Relaxed point defects in Cu2GeSeS2 (Imm2)

Each is one defect in a periodic cell, named by the atoms that it adds and removes. Nearby atoms may have rearranged, and its site needn't be the most stable one. Unless it was free, the lattice is the bulk crystal's, which may come from another functional.

One S vacancy (Cu18Ge9S17Se9, charge -2), relaxed in r2SCAN:
53
Lattice="0 -11.2657 0 -5.7445 -5.6329 -8.067 5.7445 -5.6329 -8.067" pbc="T T T"
Ge 0.074 -10.992 -15.416
S 0.059 -13.21 -14.834
Se -0.084 -16.878 -14.63
Ge 1.9 -16.917 -13.153
Ge -2.007 -16.856 -13.091
Se -1.244 -11.08 -12.67
S 1.91 -15.002 -12.014
S -1.975 -14.918 -11.989
Se 2.031 -11.334 -12.011
S 1.916 -18.79 -11.933
S -1.917 -18.736 -11.892
Cu -0.047 -14.868 -10.837
Cu -3.886 -15.001 -10.671
Cu 3.784 -15.001 -10.738
Ge -0.004 -11.182 -10.664
Cu -3.833 -7.779 -10.666
Cu -0.005 -7.594 -10.687
Cu 3.818 -7.627 -10.68
Ge -3.51 -11.47 -10.531
Ge 3.886 -11.298 -10.48
S -0.085 -13.057 -9.428
Se -3.818 -16.98 -9.294
Se 0.023 -16.816 -9.323
S 3.72 -13.195 -9.308
S -0.009 -9.374 -9.316
S 3.792 -9.406 -9.269
Se 3.885 -16.894 -9.216
S -3.862 -9.533 -9.248
S -3.978 -13.295 -9.147
Cu 5.593 -12.904 -8.206
Cu -1.975 -13.239 -8.142
Cu 1.758 -13.21 -8.138
Cu -1.951 -9.284 -8.118
Cu 1.857 -9.271 -8.052
Ge -1.946 -5.68 -7.844
Ge 1.952 -5.646 -7.811
S -1.848 -15.002 -6.7
S 1.839 -14.952 -6.683
Se -1.929 -11.252 -6.632
Se 1.842 -11.244 -6.607
S -1.838 -7.54 -6.628
S 1.913 -7.499 -6.578
Cu -3.828 -7.7 -5.526
Cu 3.892 -7.694 -5.516
Cu -0.01 -7.633 -5.299
Cu -0.034 -3.73 -5.318
Cu 3.326 -14.797 -5.108
Ge -0.055 -11.319 -5.023
Cu -3.285 -3.662 -5.049
S 0.018 -13.209 -3.853
S -0.009 -9.402 -3.876
Se 0.045 -5.66 -3.842
Cu -0.03 -3.744 -0.068

One Se vacancy (Cu18Ge9S18Se8, charge -2), loosely relaxed in r2SCAN:
53
Lattice="0 -11.2657 0 -5.7445 -5.6329 -8.067 5.7445 -5.6329 -8.067" pbc="T T T"
Ge -0.027 -11.282 -15.793
S 0.022 -20.6 -14.655
S 0.022 -13.203 -14.638
Cu -1.905 -20.494 -13.407
Cu 1.896 -20.492 -13.392
Ge -1.565 -16.923 -13.424
Ge 1.569 -16.921 -13.41
Cu -1.91 -13.32 -13.38
Cu 1.899 -13.322 -13.371
S -1.957 -18.713 -11.993
S 1.92 -18.714 -11.978
S -1.928 -15.084 -11.983
S 1.917 -15.08 -11.969
Se -1.908 -11.233 -11.983
Se 1.902 -11.237 -11.988
Cu -0.025 -14.9 -10.818
Cu 3.801 -14.941 -10.765
Cu -0.041 -7.652 -10.847
Cu -3.814 -14.925 -10.744
Cu -3.849 -7.623 -10.709
Cu 3.811 -7.601 -10.749
Ge -3.824 -11.279 -10.439
Ge -0.004 -11.267 -10.41
Ge 3.815 -11.274 -10.439
Se -3.847 -16.87 -9.282
Se -0.024 -16.865 -9.318
Se 3.809 -16.876 -9.304
S -3.765 -13.167 -9.253
S 0.017 -13.18 -9.299
S 3.799 -13.161 -9.266
S 3.789 -9.378 -9.271
S 0.014 -9.339 -9.306
S -3.77 -9.385 -9.25
Cu -1.866 -13.241 -7.999
Cu 1.861 -13.245 -8.001
Cu -1.87 -9.325 -8.012
Cu 1.864 -9.323 -8.01
Ge 1.876 -5.653 -7.755
Ge -1.915 -5.65 -7.747
S -1.914 -15.006 -6.567
S 1.946 -15.011 -6.576
Se -1.857 -11.26 -6.576
Se 1.893 -11.261 -6.584
S -1.913 -7.538 -6.568
S 1.95 -7.537 -6.57
Cu 0 -14.903 -5.384
Cu -0.004 -7.651 -5.367
Ge 0.014 -11.271 -5.119
S 0.007 -13.148 -3.895
S 0.01 -9.377 -3.886
Se 0.005 -5.604 -3.912
Cu 0.005 -7.909 -0.265
Cu -0.001 -3.327 -0.286

One Ge vacancy (Cu18Ge8S18Se9, charge -4), loosely relaxed in r2SCAN:
53
Lattice="0 -11.2657 0 -5.7445 -5.6329 -8.067 5.7445 -5.6329 -8.067" pbc="T T T"
Cu 0.003 -18.969 -15.998
Cu -0.007 -14.849 -16.018
S -0.026 -13.003 -14.81
S -0.04 -20.746 -14.721
Se 0.013 -16.865 -14.667
Cu 1.754 -13.312 -13.558
Cu 1.784 -20.504 -13.548
Ge -1.885 -16.891 -13.107
Ge 1.9 -16.9 -13.096
Se 1.86 -11.215 -12.089
S -1.924 -18.796 -11.976
S 1.971 -18.811 -11.975
S -1.915 -14.966 -11.987
S 1.949 -14.971 -11.986
Se -1.937 -11.213 -12.044
Cu -0.004 -14.92 -10.772
Cu 0.001 -7.613 -10.773
Cu -3.822 -15.005 -10.694
Cu 3.812 -15.033 -10.673
Cu -3.822 -7.566 -10.673
Cu 3.812 -7.551 -10.649
Ge -0.019 -11.257 -10.538
Ge -3.822 -11.291 -10.44
Ge 3.752 -11.306 -10.424
Se 0.028 -16.873 -9.305
S -3.839 -13.178 -9.264
S 0.023 -13.127 -9.304
S -3.84 -9.38 -9.268
S 0.026 -9.372 -9.303
S 3.886 -9.376 -9.26
Se -3.876 -16.899 -9.241
Se 3.932 -16.905 -9.182
S 3.901 -13.201 -9.246
Cu -1.924 -13.28 -8.068
Cu 1.93 -13.283 -8.076
Cu -1.92 -9.274 -8.082
Cu 1.933 -9.265 -8.076
Ge 2.036 -5.65 -7.873
Ge -2.017 -5.647 -7.883
S -1.925 -15.034 -6.614
S 1.911 -15.033 -6.615
Se -1.904 -11.239 -6.6
Se 1.927 -11.236 -6.597
S -1.924 -7.5 -6.616
S 1.908 -7.497 -6.599
Cu 3.877 -14.869 -5.452
Cu 3.916 -7.703 -5.507
Cu -0.022 -14.949 -5.399
Cu -0.032 -7.63 -5.384
Ge 0.005 -11.29 -5.038
S 0.021 -13.19 -3.896
S 0.016 -9.373 -3.898
Se -0.021 -5.623 -3.893

One Ge vacancy (Cu18Ge8S18Se9, charge -3, atomic moments summing to 0.8 μB), loosely relaxed in r2SCAN:
53
Lattice="0 -11.2657 0 -5.7445 -5.6329 -8.067 5.7445 -5.6329 -8.067" pbc="T T T"
Cu -0.006 -18.967 -16.009
Cu -0.01 -14.829 -16.016
S -0.003 -12.985 -14.776
Se 0.006 -16.872 -14.703
S -0.039 -20.682 -14.643
Cu 1.822 -20.51 -13.53
Cu 1.787 -13.291 -13.538
Ge -1.906 -16.904 -13.137
Ge 1.908 -16.916 -13.118
S -1.902 -18.81 -11.986
S 1.958 -18.82 -11.972
S -1.906 -14.99 -12.011
S 1.937 -14.994 -12.007
Se -1.958 -11.258 -12.014
Se 1.885 -11.247 -12.034
Cu -0.003 -14.927 -10.78
Cu 0 -7.61 -10.754
Cu -3.811 -14.996 -10.713
Cu 3.796 -15.033 -10.692
Cu -3.794 -7.554 -10.688
Cu 3.812 -7.547 -10.664
Ge -0.024 -11.271 -10.507
Ge -3.845 -11.276 -10.429
Ge 3.782 -11.286 -10.423
Se -3.869 -16.884 -9.257
Se 0.015 -16.875 -9.305
S -3.841 -13.176 -9.278
S 0.015 -13.151 -9.306
S 3.874 -13.193 -9.276
S -3.832 -9.357 -9.27
S 0.023 -9.378 -9.297
S 3.879 -9.361 -9.26
Se 3.923 -16.896 -9.194
Cu -1.93 -13.279 -8.07
Cu 1.921 -13.287 -8.08
Cu -1.92 -9.272 -8.079
Cu 1.926 -9.265 -8.075
Ge -2.016 -5.653 -7.883
Ge 2.024 -5.655 -7.876
S -1.913 -15.034 -6.618
S 1.898 -15.036 -6.617
Se -1.905 -11.243 -6.609
Se 1.914 -11.247 -6.612
S -1.911 -7.5 -6.616
S 1.911 -7.497 -6.602
Cu 3.923 -7.698 -5.51
Cu -0.022 -14.935 -5.388
Cu 3.841 -14.894 -5.419
Cu -0.022 -7.635 -5.385
Ge 0.001 -11.284 -5.039
S 0.03 -13.176 -3.884
S 0.012 -9.372 -3.897
Se -0.016 -5.616 -3.906

One interstitial S atom (Cu18Ge9S19Se9, charge -2), loosely relaxed in r2SCAN:
55
Lattice="0 -11.2657 0 -5.7445 -5.6329 -8.067 5.7445 -5.6329 -8.067" pbc="T T T"
Cu 0.039 -14.958 -16.069
Ge -0.013 -11.322 -15.904
S -0.043 -20.69 -14.713
Se -0.039 -16.934 -14.644
S 0.05 -13.149 -14.645
Cu 1.885 -12.882 -13.39
Ge -2.012 -16.917 -13.287
Ge 1.135 -16.969 -12.38
S 2.008 -19.024 -12.14
S -1.878 -15.022 -12.058
S -1.969 -18.777 -12.023
Se -1.905 -11.251 -11.99
Se 1.952 -10.988 -11.938
S 2.132 -14.334 -11.66
Cu 0.094 -15.098 -10.967
Cu 0.014 -7.838 -11.006
Cu -3.75 -14.944 -10.809
Cu 3.762 -7.575 -10.739
Ge -3.829 -11.266 -10.457
Ge 0.031 -11.28 -10.444
Ge 3.842 -11.174 -10.375
Se 0.027 -16.95 -9.377
Se 3.802 -16.799 -9.375
S 0.114 -13.264 -9.436
Se -3.802 -16.89 -9.326
S -3.791 -13.195 -9.343
S -3.813 -9.353 -9.306
S 0.029 -9.339 -9.342
S 3.881 -9.271 -9.227
S 3.913 -12.962 -9.072
Cu -1.818 -13.502 -8.319
Cu -1.887 -9.349 -8.119
Cu 1.905 -9.279 -8.078
Cu -5.616 -13.278 -8.003
Cu 1.871 -13.206 -8.026
Ge -1.857 -5.76 -7.789
Ge 1.89 -5.628 -7.813
Se -1.694 -11.5 -7.041
S -1.85 -15.078 -6.696
S 1.908 -14.995 -6.622
Se 1.807 -11.207 -6.599
S -1.941 -7.605 -6.581
S 1.916 -7.499 -6.612
Cu -3.812 -14.919 -5.7
Cu -0.025 -14.878 -5.384
Cu 3.787 -14.931 -5.381
Cu -0.028 -7.63 -5.373
Cu 3.819 -7.625 -5.415
Ge -0.336 -11.205 -5.137
S -2.848 -10.122 -5.052
S -0.063 -13.099 -3.948
S 0.078 -9.332 -3.872
Se -0.013 -5.573 -3.917
Cu 1.823 -1.988 -2.717
Cu -1.673 -9.023 -2.46

One interstitial S atom (Cu18Ge9S19Se9, charge -1, atomic moments summing to 0.8 μB), loosely relaxed in r2SCAN:
55
Lattice="0 -11.2657 0 -5.7445 -5.6329 -8.067 5.7445 -5.6329 -8.067" pbc="T T T"
Cu 0.03 -14.949 -16.072
Ge -0.01 -11.313 -15.874
S -0.026 -20.676 -14.694
Se -0.072 -16.933 -14.656
S 0.046 -13.156 -14.638
Cu 1.896 -12.931 -13.396
Ge -2.03 -16.939 -13.263
Ge 1.165 -16.892 -12.503
S 1.937 -18.937 -12.034
S -1.98 -18.789 -12.007
S -1.878 -15.042 -12.044
Se -1.916 -11.25 -11.998
Se 1.966 -11.002 -11.965
S 2.137 -14.369 -11.646
Cu 0.15 -15.154 -10.995
Cu -0.041 -7.768 -10.901
Cu -3.77 -14.945 -10.823
Cu 3.774 -7.565 -10.733
Ge -3.836 -11.266 -10.463
Ge 0.03 -11.292 -10.48
Ge 3.856 -11.167 -10.394
S 0.098 -13.284 -9.451
Se 3.818 -16.8 -9.353
S -3.801 -13.195 -9.355
Se 0.006 -16.957 -9.311
Se -3.824 -16.885 -9.332
S -3.817 -9.362 -9.298
S 0.038 -9.379 -9.338
S 3.877 -9.273 -9.237
S 3.913 -12.961 -9.094
Cu -1.835 -13.481 -8.323
Cu 1.877 -13.231 -8.059
Cu -1.886 -9.33 -8.139
Cu 1.908 -9.278 -8.081
Cu -5.628 -13.289 -8.025
Ge -1.908 -5.719 -7.781
Ge 1.908 -5.63 -7.777
Se -1.676 -11.487 -7.033
S -1.867 -15.044 -6.686
S 1.907 -14.988 -6.615
Se 1.829 -11.226 -6.624
S -1.923 -7.58 -6.604
S 1.923 -7.514 -6.605
Cu -3.816 -14.856 -5.61
Cu -0.025 -14.887 -5.389
Cu 3.791 -14.928 -5.383
Cu -0.022 -7.629 -5.378
Cu 3.819 -7.635 -5.393
Ge -0.246 -11.235 -5.164
S -2.796 -10.139 -5.142
S -0.065 -13.11 -3.948
S 0.067 -9.346 -3.899
Se -0.01 -5.583 -3.933
Cu 1.815 -1.994 -2.705
Cu -1.664 -9.052 -2.456

One interstitial Se atom (Cu18Ge9S18Se10, charge -2), relaxed in r2SCAN:
55
Lattice="0 -11.2657 0 -5.7445 -5.6329 -8.067 5.7445 -5.6329 -8.067" pbc="T T T"
Cu 0.057 -14.952 -16.045
Ge 0.001 -11.333 -15.892
S -0.035 -20.699 -14.707
Se -0.015 -16.924 -14.614
S 0.075 -13.15 -14.616
Cu 1.917 -12.916 -13.361
Ge -1.994 -16.904 -13.286
Ge 1.109 -17.017 -12.326
S 2.035 -19.049 -12.115
S -1.967 -18.759 -12.015
S -1.863 -15.021 -12.036
Se -1.876 -11.246 -11.982
Se 1.971 -10.995 -11.939
S 2.089 -14.343 -11.595
Cu 0.015 -7.841 -11.029
Cu 0.066 -15.06 -10.885
Cu -3.725 -14.929 -10.77
Cu 3.785 -7.574 -10.712
Ge -3.803 -11.257 -10.445
Ge 0.06 -11.264 -10.43
Ge 3.858 -11.177 -10.366
Se 0.043 -16.949 -9.352
Se 3.809 -16.794 -9.362
S 0.129 -13.238 -9.394
Se -3.776 -16.884 -9.307
S -3.811 -13.179 -9.314
S -3.804 -9.35 -9.285
S 0.069 -9.314 -9.345
S 3.905 -9.279 -9.214
S 3.93 -12.977 -9.083
Cu -1.841 -13.54 -8.337
Cu -1.862 -9.329 -8.145
Cu 1.928 -9.285 -8.062
Cu -5.636 -13.259 -7.957
Cu 1.911 -13.196 -8.002
Ge -1.834 -5.739 -7.778
Ge 1.904 -5.619 -7.787
Se -1.569 -11.515 -7.112
S -1.848 -15.069 -6.682
S 1.928 -14.984 -6.603
Se 1.813 -11.204 -6.566
S -1.9 -7.588 -6.586
S 1.935 -7.496 -6.6
Cu -3.816 -14.923 -5.688
Cu -0.013 -14.862 -5.386
Cu 3.807 -14.918 -5.368
Cu 3.833 -7.626 -5.396
Cu -0.008 -7.6 -5.339
Se -2.783 -10.146 -5.169
Ge -0.323 -11.191 -5.107
S -0.044 -13.096 -3.936
S 0.121 -9.306 -3.852
Se 0.012 -5.55 -3.901
Cu 1.833 -1.986 -2.694
Cu -1.668 -9.036 -2.488

One interstitial Se atom (Cu18Ge9S18Se10, charge -1, atomic moments summing to 0.8 μB), loosely relaxed in r2SCAN:
55
Lattice="0 -11.2657 0 -5.7445 -5.6329 -8.067 5.7445 -5.6329 -8.067" pbc="T T T"
Cu 0.049 -14.952 -16.051
Ge 0.018 -11.316 -15.858
S -0.004 -20.684 -14.67
Se -0.063 -16.936 -14.624
S 0.069 -13.156 -14.615
Cu 1.919 -12.951 -13.367
Ge -2.028 -16.922 -13.256
Ge 1.136 -16.936 -12.449
S 1.963 -18.965 -12.007
S -1.978 -18.77 -11.997
S -1.873 -15.033 -12.026
Se -1.884 -11.244 -11.993
Se 1.985 -11.014 -11.952
S 2.109 -14.358 -11.584
Cu 0.129 -15.143 -10.966
Cu -0.033 -7.757 -10.918
Cu -3.743 -14.926 -10.778
Cu 3.787 -7.562 -10.696
Ge 0.051 -11.279 -10.46
Ge -3.804 -11.259 -10.446
Ge 3.876 -11.172 -10.377
S 0.098 -13.266 -9.424
Se -3.791 -16.881 -9.315
Se 0.026 -16.947 -9.3
Se 3.837 -16.791 -9.327
S -3.82 -13.18 -9.317
S -3.808 -9.357 -9.281
S 0.077 -9.351 -9.34
S 3.904 -9.277 -9.22
S 3.92 -12.975 -9.093
Cu -1.859 -13.531 -8.33
Cu -1.858 -9.308 -8.173
Cu 1.932 -9.279 -8.068
Cu -5.648 -13.282 -7.98
Cu 1.888 -13.215 -8.046
Ge -1.872 -5.703 -7.773
Ge 1.923 -5.619 -7.76
Se -1.556 -11.513 -7.112
S -1.852 -15.043 -6.664
S 1.934 -14.975 -6.603
Se 1.827 -11.217 -6.595
S -1.888 -7.564 -6.608
S 1.944 -7.507 -6.598
Cu -3.794 -14.869 -5.584
Cu -0.002 -14.88 -5.384
Cu 3.813 -14.911 -5.371
Cu 0.001 -7.607 -5.36
Cu 3.833 -7.631 -5.382
Se -2.735 -10.151 -5.245
Ge -0.244 -11.227 -5.13
S -0.059 -13.116 -3.932
S 0.112 -9.319 -3.877
Se 0.017 -5.564 -3.91
Cu 1.817 -1.992 -2.69
Cu -1.654 -9.055 -2.478

One interstitial Ge atom (Cu18Ge10S18Se9, charge +2), loosely relaxed in r2SCAN:
55
Lattice="0 -11.2657 0 -5.7445 -5.6329 -8.067 5.7445 -5.6329 -8.067" pbc="T T T"
Cu 0.012 -18.881 -16.104
Ge 0.009 -11.246 -15.798
Se -0.012 -16.852 -14.685
S -0.047 -13.162 -14.681
S 0.013 -20.609 -14.647
Cu 1.906 -20.547 -13.455
Cu -1.92 -13.233 -13.37
Ge 1.897 -16.981 -13.182
Ge -1.926 -16.905 -13.122
S -1.9 -18.793 -11.97
S 1.921 -18.813 -11.959
S 1.866 -15.076 -11.957
S -1.908 -14.986 -11.971
Se -1.92 -11.211 -11.991
Se 1.857 -11.178 -11.952
Cu -0.013 -7.623 -10.758
Cu -3.787 -14.897 -10.709
Cu -0.057 -14.883 -10.728
Cu 3.824 -15.008 -10.504
Ge -3.797 -11.266 -10.436
Ge -0.058 -11.25 -10.426
Ge 3.814 -11.205 -10.391
Se 3.833 -16.969 -9.252
Se -3.847 -16.872 -9.307
Se 0.011 -16.853 -9.327
S -3.816 -13.146 -9.27
S 0.002 -13.139 -9.273
S -3.847 -9.351 -9.3
S 0.024 -9.34 -9.286
S 3.838 -13.105 -9.168
S 3.838 -9.321 -9.247
Cu -1.93 -9.36 -8.193
Cu -1.929 -13.25 -8.057
Cu 1.905 -9.283 -8.072
Cu 1.877 -13.247 -8.04
Ge -1.913 -5.534 -7.833
Ge 1.895 -5.616 -7.747
S -1.882 -7.539 -6.79
S -1.9 -14.97 -6.58
S 1.945 -14.98 -6.593
Se -1.918 -11.221 -6.633
Se 1.921 -11.228 -6.626
S 1.994 -7.524 -6.616
Cu -3.882 -7.72 -5.529
Cu 0.079 -7.684 -5.516
Cu 0.017 -14.881 -5.42
Cu 3.829 -14.904 -5.383
Ge 0.006 -11.336 -5.117
Ge -1.897 -7.715 -4.139
S 0.021 -13.171 -3.895
S 0.08 -9.424 -3.894
Se 0.053 -5.509 -3.898
Cu -1.92 -2.051 -2.74
Cu 1.916 -1.995 -2.698
Cu -0.004 -3.651 -0.006

Se in place of one Cu atom (Cu17Ge9S18Se10, charge +1), relaxed in r2SCAN:
54
Lattice="0 -11.2657 0 -5.7445 -5.6329 -8.067 5.7445 -5.6329 -8.067" pbc="T T T"
Cu -0.001 -14.963 -16.071
Ge -0.031 -11.352 -15.849
S -0.049 -20.706 -14.586
Se -0.033 -16.88 -14.61
S 0.013 -13.19 -14.632
Cu 1.885 -20.559 -13.446
Ge -1.899 -16.863 -13.099
Ge 1.872 -16.924 -13.146
S 1.929 -18.801 -11.965
S -1.925 -14.964 -11.964
S 1.853 -15.016 -12.008
Se 1.947 -11.256 -11.997
Se -1.864 -11.183 -12.041
S -1.929 -18.741 -11.919
Cu 3.739 -14.989 -10.873
Cu -0.043 -14.906 -10.757
Cu -0.006 -7.617 -10.755
Cu -3.862 -7.596 -10.697
Cu 3.816 -7.62 -10.736
Ge -3.754 -11.173 -10.489
Ge 3.851 -11.204 -10.456
Ge 0.024 -11.249 -10.438
S -3.415 -13.146 -9.517
S 3.631 -13.234 -9.41
Se -0.015 -16.855 -9.3
Se 3.79 -16.865 -9.299
Se -3.839 -16.845 -9.283
S 0.087 -13.155 -9.288
S 0.031 -9.345 -9.282
S -3.815 -9.336 -9.246
S 3.865 -9.343 -9.25
Cu -1.901 -9.265 -8.08
Cu 1.918 -9.274 -8.071
Cu -1.788 -13.236 -7.984
Cu 1.879 -13.255 -7.94
Ge -1.917 -5.631 -7.752
Ge 1.877 -5.638 -7.745
S -1.91 -14.99 -6.575
Se -1.928 -11.221 -6.618
Se 1.929 -11.215 -6.592
S -1.893 -7.518 -6.594
S 1.93 -7.523 -6.587
S 1.902 -15.012 -6.539
Cu -3.825 -7.659 -5.402
Cu -0.002 -7.647 -5.385
Cu 3.824 -7.615 -5.378
Cu -0.035 -14.926 -5.335
Cu 3.782 -14.83 -5.328
Ge -0.017 -11.295 -5.082
S 0.01 -13.159 -3.884
S -0.034 -9.383 -3.929
Se 0.03 -5.628 -3.909
Cu 1.866 -9.316 -2.774
Se 0.07 -8.102 -0.473

Cu in place of one S atom (Cu19Ge9S17Se9, charge +1), relaxed in r2SCAN:
54
Lattice="0 -11.2657 0 -5.7445 -5.6329 -8.067 5.7445 -5.6329 -8.067" pbc="T T T"
Ge 0.009 -11.079 -15.668
Se -0.007 -16.919 -14.675
S 0.014 -13.131 -14.731
Cu -0.01 -20.348 -14.422
Ge -1.956 -16.899 -13.154
Ge 1.941 -16.923 -13.149
S -1.908 -15 -12.002
S 1.931 -15.019 -12.004
Se -1.91 -11.281 -12.032
Se 1.911 -11.328 -12.001
S -1.853 -18.785 -11.935
S 1.891 -18.806 -11.942
Cu -0.006 -14.91 -10.814
Cu -0.002 -7.613 -10.645
Ge -3.845 -11.286 -10.485
Ge -0.012 -11.266 -10.457
Ge 3.836 -11.275 -10.471
Se -3.873 -16.914 -9.312
Se 3.886 -16.893 -9.286
Se 0.021 -16.84 -9.317
S -3.803 -13.188 -9.32
S -0.001 -13.169 -9.326
S 3.803 -13.19 -9.331
S -3.805 -9.389 -9.308
S 0.02 -9.381 -9.266
S 3.844 -9.379 -9.29
Cu -1.917 -13.255 -8.092
Cu 1.88 -13.251 -8.095
Cu -1.923 -9.298 -8.077
Cu 1.918 -9.284 -8.073
Ge -1.936 -5.688 -7.823
Ge 1.952 -5.671 -7.801
S -1.913 -15.015 -6.673
S 1.925 -14.992 -6.659
Se -1.913 -11.264 -6.634
Se 1.906 -11.253 -6.637
S -1.893 -7.542 -6.613
S 1.93 -7.532 -6.601
Cu -3.86 -7.687 -5.462
Cu -0.018 -14.936 -5.439
Cu -0.007 -7.652 -5.392
Cu 3.855 -7.667 -5.442
Cu 3.518 -3.615 -5.155
Ge -0.008 -11.285 -5.085
Cu -3.507 -3.67 -5.144
Se -0.002 -5.619 -3.965
S 0.021 -13.185 -3.938
S 0.012 -9.381 -3.926
Cu -1.918 -9.347 -2.707
Cu 1.903 -9.346 -2.698
Cu -1.919 -2.028 -2.707
Cu 1.936 -2.014 -2.719
Cu -0.009 -7.349 -0.185
Cu 0.003 -3.675 -0.023

Cu in place of one S atom (Cu19Ge9S17Se9, charge -1), loosely relaxed in r2SCAN:
54
Lattice="0 -11.2657 0 -5.7445 -5.6329 -8.067 5.7445 -5.6329 -8.067" pbc="T T T"
Cu 0.13 -19.04 -15.905
Ge -0.07 -11.073 -15.735
S -0.052 -13.187 -14.855
Se 0.064 -16.948 -14.657
Cu 0.068 -20.763 -14.053
Cu 1.812 -13.241 -13.586
Ge -1.892 -16.925 -13.164
Ge 1.978 -16.783 -13.083
Se 1.267 -10.968 -12.55
S -1.872 -15.011 -12.013
S 2.001 -14.844 -11.983
Se -2.075 -11.349 -11.972
S -1.81 -18.819 -11.935
S 1.98 -18.641 -11.839
Cu 0.037 -14.811 -10.841
Cu -3.744 -7.707 -10.75
Cu -3.795 -14.983 -10.727
Cu 3.838 -15.003 -10.642
Ge -0.073 -11.136 -10.587
Cu 0.035 -7.561 -10.635
Ge 3.534 -11.624 -10.483
Ge -3.96 -11.366 -10.428
S 0.098 -13.029 -9.394
Se 3.82 -17.004 -9.303
Se -3.84 -16.938 -9.304
Se -0.001 -16.779 -9.317
S 3.806 -9.595 -9.291
S -3.819 -9.445 -9.271
S -0.004 -9.335 -9.254
S -3.773 -13.242 -9.22
S 4.034 -13.372 -9.054
Cu 1.962 -13.297 -8.154
Cu -1.796 -13.217 -8.144
Cu 5.694 -9.408 -8.136
Cu 1.922 -9.325 -8.079
Cu -1.942 -9.281 -8.035
Ge 1.927 -5.694 -7.788
Ge -1.937 -5.648 -7.79
S -1.809 -14.954 -6.672
S 1.893 -15.021 -6.657
Se 1.922 -11.286 -6.608
Se -1.864 -11.245 -6.585
S 1.87 -7.567 -6.607
S -1.912 -7.502 -6.572
Cu 3.828 -7.708 -5.516
Cu -0.028 -7.677 -5.324
Cu 0.01 -3.762 -5.316
Cu -3.313 -14.668 -5.117
Cu 3.418 -3.668 -5.083
Ge 0.038 -11.323 -5.019
S 0.065 -13.229 -3.867
S 0.026 -9.416 -3.862
Se -0.034 -5.704 -3.874
Cu -1.866 -2.224 -2.638

Cu in place of one S atom (Cu19Ge9S17Se9, charge -3), relaxed in r2SCAN:
54
Lattice="0 -11.2657 0 -5.7445 -5.6329 -8.067 5.7445 -5.6329 -8.067" pbc="T T T"
Ge -0.053 -11.07 -15.69
S -0.045 -13.181 -14.809
Se 0.315 -16.935 -14.668
Cu 0.053 -20.701 -14.046
Ge 2.051 -16.745 -13.123
Se 1.309 -10.926 -12.568
S -1.832 -18.692 -12.074
S -1.912 -15.018 -11.985
S 2.05 -14.818 -11.963
Se -2.058 -11.292 -12.008
S 2.008 -18.587 -11.837
Cu 0.031 -14.831 -10.954
Cu -0.02 -18.735 -10.75
Cu -3.699 -7.673 -10.837
Cu -3.789 -14.971 -10.712
Cu 3.861 -7.885 -10.668
Cu 3.868 -14.981 -10.577
Ge -0.053 -11.092 -10.624
Ge 3.497 -11.609 -10.447
Ge -3.926 -11.311 -10.45
S 0.087 -13.042 -9.515
Se -0.012 -16.747 -9.364
S -0.009 -9.252 -9.364
Se 3.843 -17.015 -9.277
Se -3.864 -16.939 -9.31
S -3.742 -13.201 -9.263
S -3.788 -9.383 -9.318
S 3.83 -9.612 -9.231
S 4.087 -13.324 -9.002
Cu 1.955 -13.395 -8.264
Cu -1.763 -13.177 -8.189
Cu -1.903 -9.266 -8.065
Cu 1.894 -9.346 -8.073
Cu -5.531 -13.35 -7.827
Ge 1.906 -5.726 -7.783
Ge -1.937 -5.627 -7.826
Se 1.388 -11.389 -6.89
S 1.87 -15.031 -6.676
S -1.803 -14.92 -6.703
Se -1.828 -11.225 -6.565
S 1.897 -7.608 -6.595
S -1.886 -7.481 -6.586
Ge 3.729 -11.158 -5.494
Cu -3.893 -7.571 -5.492
Cu 3.832 -7.713 -5.437
Cu -0.009 -7.669 -5.312
Cu -0.01 -3.74 -5.305
Cu -3.303 -14.602 -5.144
Cu 3.406 -3.596 -5.105
Ge 0.023 -11.308 -5.037
S 0.033 -13.207 -3.848
S 0.029 -9.402 -3.841
Se -0.052 -5.683 -3.849
Cu 0.006 -3.75 -0.04

Cu in place of one S atom (Cu19Ge9S17Se9, charge -4, atomic moments summing to 0.7 μB), relaxed in r2SCAN:
54
Lattice="0 -11.2657 0 -5.7445 -5.6329 -8.067 5.7445 -5.6329 -8.067" pbc="T T T"
Ge -0.057 -11.082 -15.712
S -0.061 -13.186 -14.783
Se 0.323 -16.927 -14.658
Cu 0.052 -20.729 -14.049
Ge 2.06 -16.727 -13.112
Se 1.321 -10.922 -12.548
S -1.844 -18.688 -12.04
S 2.06 -14.803 -11.96
Se -2.059 -11.292 -12.005
S -1.917 -15.026 -11.939
S 2.023 -18.576 -11.834
Cu 0.043 -14.842 -10.928
Cu -0.001 -18.749 -10.759
Cu -3.732 -7.684 -10.838
Cu -3.817 -14.977 -10.69
Cu 3.879 -7.865 -10.66
Cu 3.878 -14.967 -10.575
Ge -0.052 -11.107 -10.616
Ge 3.502 -11.616 -10.439
Ge -3.933 -11.319 -10.446
S 0.086 -13.053 -9.495
Se 0.147 -16.767 -9.392
S -0.007 -9.259 -9.367
Se -4.055 -16.966 -9.342
Se 3.886 -17.01 -9.279
S -3.739 -13.205 -9.251
S -3.786 -9.39 -9.313
S 3.832 -9.605 -9.234
S 4.112 -13.319 -8.983
Cu 1.972 -13.404 -8.265
Cu -1.767 -13.192 -8.163
Cu 1.894 -9.349 -8.067
Cu -1.898 -9.245 -8.059
Ge -1.961 -5.631 -7.921
Cu -5.511 -13.373 -7.78
Ge 1.937 -5.728 -7.835
Se 1.383 -11.394 -6.894
S 1.887 -15.049 -6.683
S -1.835 -14.912 -6.679
Se -1.832 -11.211 -6.564
S 1.909 -7.592 -6.609
S -1.904 -7.482 -6.583
Ge 3.726 -11.149 -5.467
Cu -3.896 -7.56 -5.489
Cu 3.823 -7.724 -5.403
Cu -0.01 -7.636 -5.35
Cu -0.013 -3.753 -5.353
Cu -3.346 -14.566 -5.162
Cu 3.414 -3.584 -5.103
Ge 0.019 -11.3 -5.038
S 0.022 -13.225 -3.888
S 0.023 -9.375 -3.877
Se -0.051 -5.675 -3.861
Cu 0.006 -3.743 -0.034
